Relaxed crystal structures

Sr3CaFe4O12 (P4/mmm), relaxed in r2SCAN:
{"group": "P4/mmm", "cell": {"a": 5.389, "c": 7.602}, "sites": [["Sr", "1a", 0, 0, 0], ["Sr", "1b", 0, 0, 0.5], ["Sr", "1c", 0.5, 0.5, 0], ["Ca", "1d", 0.5, 0.5, 0.5], ["Fe", "4i", 0, 0.5, 0.2517], ["O", "2e", 0, 0.5, 0.5], ["O", "2f", 0, 0.5, 0], ["O", "8r", 0.2519, 0.2519, 0.2533]]}

CaLaFe2O6 (P-1), relaxed in r2SCAN:
{"group": "P-1", "cell": {"a": 5.446, "b": 5.528, "c": 7.613, "alpha": 89.25, "beta": 90.12, "gamma": 90.27}, "sites": [["Ca", "2i", 0.9908, 0.0394, 0.2544], ["La", "2i", 0.5071, 0.5348, 0.2522], ["Fe", "1d", 0.5, 0, 0], ["Fe", "1c", 0, 0.5, 0], ["Fe", "1f", 0.5, 0, 0.5], ["Fe", "1g", 0, 0.5, 0.5], ["O", "2i", 0.0585, 0.4773, 0.2401], ["O", "2i", 0.4261, 1.0026, 0.2402], ["O", "2i", 0.7226, 0.3057, 0.0294], ["O", "2i", 0.2299, 0.1979, 0.9529], ["O", "2i", 0.7148, 0.2835, 0.4724], ["O", "2i", 0.2186, 0.2201, 0.5394]]}

Ca2Fe2SbO8 (C2), relaxed in r2SCAN:
{"group": "C2", "cell": {"a": 11.041, "b": 6.059, "c": 5.163, "beta": 109.3}, "sites": [["Ca", "4c", 0.7212, 0, 0.6602], ["Fe", "2b", 0, 0.0119, 0.5], ["Fe", "2a", 0, 0.2563, 0], ["Sb", "2a", 0, 0.7428, 0], ["O", "4c", 0.0982, 0.2122, 0.4034], ["O", "4c", 0.1001, 0.7827, 0.4002], ["O", "4c", 0.1053, 0.988, 0.9233], ["O", "4c", 0.1117, 0.5003, 0.9665]]}

Ca2Fe2IrO8 (C2), relaxed in r2SCAN:
{"group": "C2", "cell": {"a": 11.058, "b": 6.138, "c": 5.092, "beta": 110.91}, "sites": [["Ca", "4c", 0.723, 0, 0.6596], ["Fe", "2b", 0, 0.0129, 0.5], ["Fe", "2a", 0, 0.2579, 0], ["Ir", "2a", 0, 0.7443, 0], ["O", "4c", 0.1013, 0.226, 0.3739], ["O", "4c", 0.1052, 0.7779, 0.3913], ["O", "4c", 0.1008, 0.9938, 0.9138], ["O", "4c", 0.1015, 0.5049, 0.9434]]}

Ca2Fe2RuO8 (C2), relaxed in r2SCAN:
{"group": "C2", "cell": {"a": 11.078, "b": 6.043, "c": 5.12, "beta": 110.84}, "sites": [["Ca", "4c", 0.7236, 0, 0.6602], ["Fe", "2b", 0, 0.0021, 0.5], ["Fe", "2a", 0, 0.2548, 0], ["Ru", "2a", 0, 0.7414, 0], ["O", "4c", 0.0977, 0.2305, 0.3659], ["O", "4c", 0.1072, 0.7791, 0.3941], ["O", "4c", 0.1009, 0.9931, 0.9138], ["O", "4c", 0.104, 0.5096, 0.9464]]}

Ca2Fe2VO8 (P1), relaxed in r2SCAN:
{"group": "P1", "cell": {"a": 4.94, "b": 6.175, "c": 6.26, "alpha": 117.07, "beta": 107.24, "gamma": 93.5}, "sites": [["Ca", "1a", 0, 0, 0], ["Ca", "1a", 0.3212, 0.4792, 0.9074], ["Fe", "1a", 0.165, 0.7195, 0.4365], ["Fe", "1a", 0.6596, 0.4748, 0.4242], ["V", "1a", 0.671, 0.0459, 0.4842], ["O", "1a", 0.0322, 0.0763, 0.66], ["O", "1a", 0.0682, 0.6365, 0.6591], ["O", "1a", 0.2653, 0.3985, 0.2281], ["O", "1a", 0.2766, 0.849, 0.2505], ["O", "1a", 0.5598, 0.8397, 0.6364], ["O", "1a", 0.6115, 0.3296, 0.6652], ["O", "1a", 0.7057, 0.1098, 0.2463], ["O", "1a", 0.7819, 0.6248, 0.2402]]}

Ca2Fe2RuO8 (C2), relaxed in r2SCAN:
{"group": "C2", "cell": {"a": 10.95, "b": 6.04, "c": 5.105, "beta": 109.69}, "sites": [["Ca", "4c", 0.2221, 0, 0.6608], ["Fe", "2a", 0, 0.7649, 0], ["Fe", "2b", 0, 0.5101, 0.5], ["Ru", "2a", 0, 0.2499, 0], ["O", "4c", 0.0993, 0.2831, 0.3981], ["O", "4c", 0.0989, 0.7148, 0.3987], ["O", "4c", 0.1045, 0.4917, 0.9231], ["O", "4c", 0.1093, 0.0098, 0.9648]]}

Ca2MnFe2O8 (C2), relaxed in r2SCAN:
{"group": "C2", "cell": {"a": 10.997, "b": 5.991, "c": 4.869, "beta": 110.22}, "sites": [["Ca", "4c", 0.7244, 0, 0.665], ["Fe", "2b", 0, 0.0002, 0.5], ["Fe", "2a", 0, 0.2777, 0], ["Mn", "2a", 0, 0.7436, 0], ["O", "4c", 0.1011, 0.2097, 0.4134], ["O", "4c", 0.0991, 0.7834, 0.3988], ["O", "4c", 0.096, 0.9889, 0.8964], ["O", "4c", 0.1107, 0.5176, 0.9764]]}

Ca2MnFe2O8 (C2), relaxed in r2SCAN+U:
{"group": "C2", "cell": {"a": 11.019, "b": 6.035, "c": 4.882, "beta": 110.07}, "sites": [["Ca", "4c", 0.7235, 0, 0.6649], ["Fe", "2b", 0, -0.0004, 0.5], ["Fe", "2a", 0, 0.2794, 0], ["Mn", "2a", 0, 0.7458, 0], ["O", "4c", 0.1029, 0.21, 0.4137], ["O", "4c", 0.0997, 0.7838, 0.3987], ["O", "4c", 0.0961, 0.9902, 0.8952], ["O", "4c", 0.1108, 0.522, 0.9763]]}

CaYFe3O8 (P1), relaxed in r2SCAN:
{"group": "P1", "cell": {"a": 5.212, "b": 5.84, "c": 6.064, "alpha": 118.12, "beta": 106.49, "gamma": 90.38}, "sites": [["Ca", "1a", 0, 0, 0], ["Y", "1a", 0.3411, 0.4497, 0.8944], ["Fe", "1a", 0.177, 0.7218, 0.4438], ["Fe", "1a", 0.6716, 0.4717, 0.448], ["Fe", "1a", 0.6782, 0.9894, 0.448], ["O", "1a", 0.082, 0.0487, 0.6457], ["O", "1a", 0.09, 0.6096, 0.6549], ["O", "1a", 0.2585, 0.4049, 0.2312], ["O", "1a", 0.276, 0.8372, 0.2389], ["O", "1a", 0.5973, 0.8055, 0.6502], ["O", "1a", 0.6396, 0.3517, 0.6746], ["O", "1a", 0.697, 0.1398, 0.2273], ["O", "1a", 0.7445, 0.6103, 0.2375]]}
